Relaxed surfaces of MnSnCu4 (F-43m)

Miller indices refer to the conventional cell with roughly a = 6.9 Å. A slab's termination, or an adsorbate's site, needn't be the most stable one. Unless it was free, the lattice is the bulk crystal's, which may come from another functional.

A (111) slab (16 Cu, 4 Mn and 4 Sn atoms, net moment 0.1 μB), relaxed in RPBE with the first 12 atoms held:
24
Lattice="5.0033 0 0 -2.5017 4.333 0 0 0 29.1143" pbc="T T F"
Sn 0 0 5.957
Cu 0 2.889 6.32
Mn 2.502 1.444 6.936
Cu 0 1.454 8.43
Cu -1.242 3.606 8.43
Cu 1.242 3.606 8.43
Sn 2.502 1.444 9.982
Cu 0 0 10.507
Mn 0 2.889 11.011
Cu 1.245 0.719 12.541
Cu 3.759 0.719 12.541
Cu 2.502 2.896 12.541
Sn 0 2.889 14.057
Cu 2.502 1.444 14.612
Mn 0 0 15.071
Cu 2.502 0.006 16.644
Cu 1.256 2.163 16.644
Cu 3.747 2.163 16.644
Sn 0 0 18.113
Cu 0 2.889 18.702
Mn 2.502 1.444 19.419
Cu 0 1.431 20.7
Cu -1.263 3.618 20.7
Cu 1.263 3.618 20.7

A (111) slab with H added as an adsorbate (48 Cu, 1 H, 12 Mn and 12 Sn atoms, net moment 0.2 μB), relaxed in RPBE with the first 36 atoms held:
73
Lattice="0 8.666 0 -7.505 4.333 0 0 0 29.1143" pbc="T T F"
Sn 0 0 5.957
Sn -2.502 4.333 5.957
Sn -5.003 8.666 5.957
Cu -5.003 2.889 6.32
Cu 0 2.889 6.32
Cu -2.502 7.222 6.32
Mn -2.502 1.444 6.936
Mn -5.003 5.777 6.936
Mn 0 5.777 6.936
Cu 0 1.454 8.43
Cu -6.246 3.606 8.43
Cu -3.761 3.606 8.43
Cu -1.242 3.606 8.43
Cu -2.502 5.787 8.43
Cu -6.263 7.939 8.43
Cu -3.744 7.939 8.43
Cu -1.259 7.939 8.43
Cu -5.003 10.12 8.43
Sn -2.502 1.444 9.982
Sn -5.003 5.777 9.982
Sn 0 5.777 9.982
Cu 0 0 10.507
Cu -2.502 4.333 10.507
Cu -5.003 8.666 10.507
Mn -5.003 2.889 11.011
Mn 0 2.889 11.011
Mn -2.502 7.222 11.011
Cu -1.245 0.719 12.541
Cu -2.502 2.896 12.541
Cu -6.26 5.052 12.541
Cu -3.746 5.052 12.541
Cu -1.257 5.052 12.541
Cu -5.003 7.229 12.541
Cu 0 7.229 12.541
Cu -6.248 9.385 12.541
Cu -3.759 9.385 12.541
Sn -7.497 7.226 14.059
Sn -2.509 7.226 14.059
Sn -5.003 11.546 14.059
Cu -2.465 1.466 14.617
Cu -5.003 5.735 14.617
Cu -0.037 5.799 14.617
Mn 0 0 15.066
Mn -2.502 4.333 15.066
Mn -5.003 8.666 15.085
Cu -3.747 2.17 16.618
Cu -0.006 4.335 16.618
Cu -6.255 6.493 16.618
Cu -3.752 6.493 16.618
Cu -2.496 8.668 16.618
Cu -6.259 10.836 16.618
Cu -1.258 2.162 16.718
Cu -5.003 4.341 16.718
Cu -1.244 6.495 16.718
Sn 0 0 18.092
Sn -2.502 4.333 18.092
Sn -5.003 8.666 18.092
Cu -7.401 7.282 18.72
Cu -2.606 7.282 18.72
Cu -5.003 11.435 18.72
Mn -2.496 1.448 19.357
Mn -5.003 5.771 19.357
Mn -0.006 5.781 19.357
Cu -3.736 3.616 20.661
Cu -1.264 3.622 20.661
Cu -7.501 5.76 20.661
Cu -2.505 5.76 20.661
Cu -1.238 7.955 20.661
Cu -6.271 12.282 20.661
Cu -6.252 7.945 20.795
Cu -3.755 7.945 20.795
Cu -5.003 10.108 20.795
H -5.003 8.666 21.767

A (111) slab with CH3 added as an adsorbate (1 C, 48 Cu, 3 H, 12 Mn and 12 Sn atoms, net moment 0.3 μB), relaxed in RPBE with the first 36 atoms held:
76
Lattice="0 8.666 0 -7.505 4.333 0 0 0 29.1143" pbc="T T F"
Sn 0 0 5.957
Sn -2.502 4.333 5.957
Sn -5.003 8.666 5.957
Cu -5.003 2.889 6.32
Cu 0 2.889 6.32
Cu -2.502 7.222 6.32
Mn -2.502 1.444 6.936
Mn -5.003 5.777 6.936
Mn 0 5.777 6.936
Cu 0 1.454 8.43
Cu -6.246 3.606 8.43
Cu -3.761 3.606 8.43
Cu -1.242 3.606 8.43
Cu -2.502 5.787 8.43
Cu -6.263 7.939 8.43
Cu -3.744 7.939 8.43
Cu -1.259 7.939 8.43
Cu -5.003 10.12 8.43
Sn -2.502 1.444 9.982
Sn -5.003 5.777 9.982
Sn 0 5.777 9.982
Cu 0 0 10.507
Cu -2.502 4.333 10.507
Cu -5.003 8.666 10.507
Mn -5.003 2.889 11.011
Mn 0 2.889 11.011
Mn -2.502 7.222 11.011
Cu -1.245 0.719 12.541
Cu -2.502 2.896 12.541
Cu -6.26 5.052 12.541
Cu -3.746 5.052 12.541
Cu -1.257 5.052 12.541
Cu -5.003 7.229 12.541
Cu 0 7.229 12.541
Cu -6.248 9.385 12.541
Cu -3.759 9.385 12.541
Sn -7.495 7.228 14.058
Sn -2.512 7.228 14.058
Sn -5.003 11.543 14.058
Cu -2.46 1.468 14.615
Cu -5.003 5.729 14.615
Cu -0.042 5.801 14.615
Mn 0 0 15.056
Mn -2.502 4.333 15.056
Mn -5.003 8.666 15.081
Cu -3.747 2.169 16.613
Cu -0.005 4.336 16.613
Cu -6.254 6.493 16.613
Cu -3.752 6.493 16.613
Cu -2.496 8.669 16.613
Cu -6.259 10.836 16.613
Cu -1.257 2.163 16.721
Cu -5.003 4.339 16.72
Cu -1.245 6.496 16.72
Sn 0 0 18.08
Sn -2.502 4.333 18.08
Sn -5.003 8.666 18.093
Cu -7.382 7.293 18.72
Cu -2.624 7.292 18.719
Cu -5.003 11.413 18.719
Mn -2.493 1.449 19.328
Mn -5.003 5.767 19.329
Mn -0.009 5.782 19.328
Cu -0.006 1.425 20.643
Cu -6.268 3.625 20.643
Cu -3.739 3.626 20.643
Cu -1.271 3.615 20.643
Cu -2.495 5.758 20.643
Cu -1.232 7.949 20.643
Cu -6.247 7.949 20.799
Cu -3.76 7.948 20.799
Cu -5.003 10.102 20.798
C -5.003 8.666 22.502
H -5.884 8.158 22.937
H -4.123 8.157 22.937
H -5.002 9.683 22.937

A (111) slab (48 Cu, 12 Mn and 12 Sn atoms, net moment 0.1 μB), relaxed in RPBE with the first 36 atoms held:
72
Lattice="0 8.666 0 -7.505 4.333 0 0 0 29.1143" pbc="T T F"
Sn 0 0 5.957
Sn -2.502 4.333 5.957
Sn -5.003 8.666 5.957
Cu -5.003 2.889 6.32
Cu 0 2.889 6.32
Cu -2.502 7.222 6.32
Mn -2.502 1.444 6.936
Mn -5.003 5.777 6.936
Mn 0 5.777 6.936
Cu 0 1.454 8.43
Cu -6.246 3.606 8.43
Cu -3.761 3.606 8.43
Cu -1.242 3.606 8.43
Cu -2.502 5.787 8.43
Cu -6.263 7.939 8.43
Cu -3.744 7.939 8.43
Cu -1.259 7.939 8.43
Cu -5.003 10.12 8.43
Sn -2.502 1.444 9.982
Sn -5.003 5.777 9.982
Sn 0 5.777 9.982
Cu 0 0 10.507
Cu -2.502 4.333 10.507
Cu -5.003 8.666 10.507
Mn -5.003 2.889 11.011
Mn 0 2.889 11.011
Mn -2.502 7.222 11.011
Cu -1.245 0.719 12.541
Cu -2.502 2.896 12.541
Cu -6.26 5.052 12.541
Cu -3.746 5.052 12.541
Cu -1.257 5.052 12.541
Cu -5.003 7.229 12.541
Cu 0 7.229 12.541
Cu -6.248 9.385 12.541
Cu -3.759 9.385 12.541
Sn -7.504 7.222 14.058
Sn -2.503 7.222 14.058
Sn -5.003 11.554 14.058
Cu -2.494 1.449 14.613
Cu -5.003 5.769 14.613
Cu -0.007 5.782 14.613
Mn 0 0 15.069
Mn -2.502 4.333 15.069
Mn -5.003 8.666 15.067
Cu -3.748 2.164 16.639
Cu 0 4.338 16.639
Cu -6.25 6.496 16.639
Cu -3.757 6.496 16.639
Cu -2.501 8.671 16.639
Cu -6.259 10.83 16.639
Cu -1.257 2.163 16.657
Cu -5.003 4.341 16.657
Cu -1.244 6.496 16.657
Sn 0 0 18.103
Sn -2.502 4.333 18.103
Sn -5.003 8.666 18.1
Cu -7.488 7.231 18.699
Cu -2.518 7.231 18.699
Cu -5.003 11.535 18.699
Mn -5.003 5.781 19.389
Mn -7.502 10.108 19.389
Mn -2.505 10.108 19.389
Cu -0.002 1.43 20.687
Cu -6.266 3.62 20.688
Cu -3.741 3.62 20.688
Cu -1.264 3.616 20.687
Cu -2.5 5.763 20.687
Cu -1.237 7.949 20.687
Cu -6.241 7.951 20.71
Cu -3.765 7.951 20.71
Cu -5.003 10.095 20.71
